Relaxed structures from a DFT study of the reaction Si (adatom) + Al (top layer) → Si (top layer) + Al (adatom) (incorporation of an adatom) on clean AlN(10-10)

They can include metastable forms and reference structures, such as a clean host or a free molecule. Learned potentials proposed many of the starting structures, and made any amorphous part.

A slab (Al48H16N48Si), relaxed in r2SCAN+rVV10 with the first 48 atoms held:
113
Lattice="12.4152 0 0 0 9.9456 0 0 0 22.5" pbc="T T F"
H 0 4.48 6
H 3.104 4.48 6
H 6.208 4.48 6
H 9.311 4.48 6
H 0 9.453 6
H 3.104 9.453 6
H 6.208 9.453 6
H 9.311 9.453 6
H 0 2.213 6.542
H 3.104 2.213 6.542
H 6.208 2.213 6.542
H 9.311 2.213 6.542
H 0 7.186 6.542
H 3.104 7.186 6.542
H 6.208 7.186 6.542
H 9.311 7.186 6.542
Al 0 0 7.501
Al 3.104 0 7.501
Al 6.208 0 7.501
Al 9.311 0 7.501
N 0 1.898 7.501
N 3.104 1.898 7.501
N 6.208 1.898 7.501
N 9.311 1.898 7.501
Al 0 4.973 7.501
Al 3.104 4.973 7.501
Al 6.208 4.973 7.501
Al 9.311 4.973 7.501
N 0 6.871 7.501
N 3.104 6.871 7.501
N 6.208 6.871 7.501
N 9.311 6.871 7.501
Al 1.552 2.486 8.397
Al 4.656 2.486 8.397
Al 7.76 2.486 8.397
Al 10.863 2.486 8.397
N 1.552 4.385 8.397
N 4.656 4.385 8.397
N 7.76 4.385 8.397
N 10.863 4.385 8.397
Al 1.552 7.459 8.397
Al 4.656 7.459 8.397
Al 7.76 7.459 8.397
Al 10.863 7.459 8.397
N 1.552 9.357 8.397
N 4.656 9.357 8.397
N 7.76 9.357 8.397
N 10.863 9.357 8.397
N 1.565 1.877 10.186
N 4.656 1.873 10.167
N 7.747 1.877 10.186
N 10.863 1.875 10.184
Al 1.552 4.943 10.196
Al 4.656 4.947 10.189
Al 7.76 4.943 10.196
Al 10.863 4.937 10.201
N 4.656 6.847 10.172
N 10.863 6.85 10.186
N 1.559 6.852 10.186
N 7.752 6.851 10.186
Al 1.548 9.91 10.187
Al 4.656 9.914 10.175
Al 7.763 9.91 10.187
Al 10.863 9.908 10.2
Al 3.13 2.506 11.049
Al 6.182 2.506 11.049
Al 0.007 2.482 11.051
Al 9.304 2.482 11.051
N 0.002 4.367 11.089
N 3.107 4.381 11.08
N 6.205 4.381 11.08
N 9.309 4.367 11.089
Al 3.124 7.43 11.076
Al 6.188 7.43 11.076
Al 0.007 7.451 11.057
Al 9.305 7.451 11.057
N 0.003 9.337 11.09
N 3.11 9.324 11.058
N 6.202 9.324 11.058
N 9.308 9.337 11.09
Al 3.079 9.907 12.848
Al 6.233 9.907 12.848
N 0.014 1.844 12.889
N 9.297 1.844 12.889
N 3.168 1.867 12.869
N 6.143 1.867 12.869
N 0.014 6.824 12.9
N 3.144 6.815 12.915
N 6.167 6.815 12.915
N 9.298 6.824 12.9
Al 0.009 4.916 12.965
Al 3.121 4.896 12.957
Al 6.19 4.896 12.956
Al 9.303 4.916 12.965
Al 0.003 9.889 12.961
Al 9.308 9.889 12.961
Al 1.581 2.575 13.531
Al 7.73 2.575 13.531
Al 10.863 2.582 13.527
Al 1.582 7.548 13.549
Al 7.729 7.547 13.549
Al 10.863 7.553 13.535
N 4.656 4.154 13.649
N 1.565 4.323 13.719
N 7.747 4.323 13.718
N 10.863 4.333 13.719
N 1.583 9.315 13.705
N 7.728 9.315 13.705
N 10.863 9.306 13.727
N 4.656 9.353 13.662
Si 4.656 2.459 13.782
Al 4.656 7.506 13.809
Al 4.656 0.199 15.371

A slab (Al48H16N48Si), relaxed in r2SCAN+rVV10 with the first 48 atoms held:
113
Lattice="12.4152 0 0 0 9.9456 0 0 0 22.5" pbc="T T F"
H 0 4.48 6
H 3.104 4.48 6
H 6.208 4.48 6
H 9.311 4.48 6
H 0 9.453 6
H 3.104 9.453 6
H 6.208 9.453 6
H 9.311 9.453 6
H 0 2.213 6.542
H 3.104 2.213 6.542
H 6.208 2.213 6.542
H 9.311 2.213 6.542
H 0 7.186 6.542
H 3.104 7.186 6.542
H 6.208 7.186 6.542
H 9.311 7.186 6.542
Al 0 0 7.501
Al 3.104 0 7.501
Al 6.208 0 7.501
Al 9.311 0 7.501
N 0 1.898 7.501
N 3.104 1.898 7.501
N 6.208 1.898 7.501
N 9.311 1.898 7.501
Al 0 4.973 7.501
Al 3.104 4.973 7.501
Al 6.208 4.973 7.501
Al 9.311 4.973 7.501
N 0 6.871 7.501
N 3.104 6.871 7.501
N 6.208 6.871 7.501
N 9.311 6.871 7.501
Al 1.552 2.486 8.397
Al 4.656 2.486 8.397
Al 7.76 2.486 8.397
Al 10.863 2.486 8.397
N 1.552 4.385 8.397
N 4.656 4.385 8.397
N 7.76 4.385 8.397
N 10.863 4.385 8.397
Al 1.552 7.459 8.397
Al 4.656 7.459 8.397
Al 7.76 7.459 8.397
Al 10.863 7.459 8.397
N 1.552 9.357 8.397
N 4.656 9.357 8.397
N 7.76 9.357 8.397
N 10.863 9.357 8.397
N 1.563 1.877 10.189
N 4.656 1.87 10.165
N 7.749 1.877 10.189
N 10.864 1.878 10.187
Al 1.543 4.941 10.183
Al 4.656 4.947 10.175
Al 7.768 4.941 10.183
Al 10.864 4.935 10.203
N 10.863 6.846 10.183
N 1.557 6.851 10.183
N 4.656 6.852 10.177
N 7.754 6.851 10.183
Al 1.554 9.911 10.199
Al 4.656 9.911 10.195
Al 7.757 9.911 10.199
Al 10.863 9.909 10.199
N 3.101 4.357 11.041
N 6.209 4.357 11.042
Al 0.009 2.481 11.055
Al 3.132 2.473 11.057
Al 6.179 2.473 11.058
Al 9.303 2.481 11.055
N 0.004 4.366 11.095
N 9.308 4.367 11.094
Al 0.003 7.451 11.054
Al 3.114 7.468 11.059
Al 6.197 7.468 11.059
Al 9.308 7.45 11.055
N 0.001 9.336 11.087
N 3.106 9.35 11.092
N 6.205 9.35 11.093
N 9.311 9.335 11.087
Al 3.063 4.92 12.839
Al 6.246 4.919 12.842
N 0.023 1.849 12.893
N 9.291 1.848 12.893
N 3.2 1.876 12.907
N 6.111 1.875 12.907
N 0.007 6.815 12.898
N 3.107 6.802 12.878
N 6.203 6.801 12.876
N 9.304 6.815 12.899
Al 0.007 4.909 12.973
Al 9.306 4.909 12.973
Al 0.006 9.891 12.956
Al 3.134 9.889 12.974
Al 6.177 9.888 12.974
Al 9.306 9.89 12.956
Al 7.717 2.555 13.55
Al 10.864 2.57 13.532
N 4.654 4.261 13.533
Al 1.565 7.563 13.536
Al 7.745 7.561 13.538
Al 10.863 7.559 13.533
Al 1.596 2.556 13.551
Al 4.656 7.493 13.647
N 1.584 4.315 13.716
N 7.728 4.313 13.713
N 10.864 4.322 13.732
N 1.563 9.318 13.714
N 4.655 9.252 13.722
N 7.748 9.315 13.715
N 10.864 9.311 13.718
Si 4.655 2.5 13.828
Al 4.63 4.474 15.456
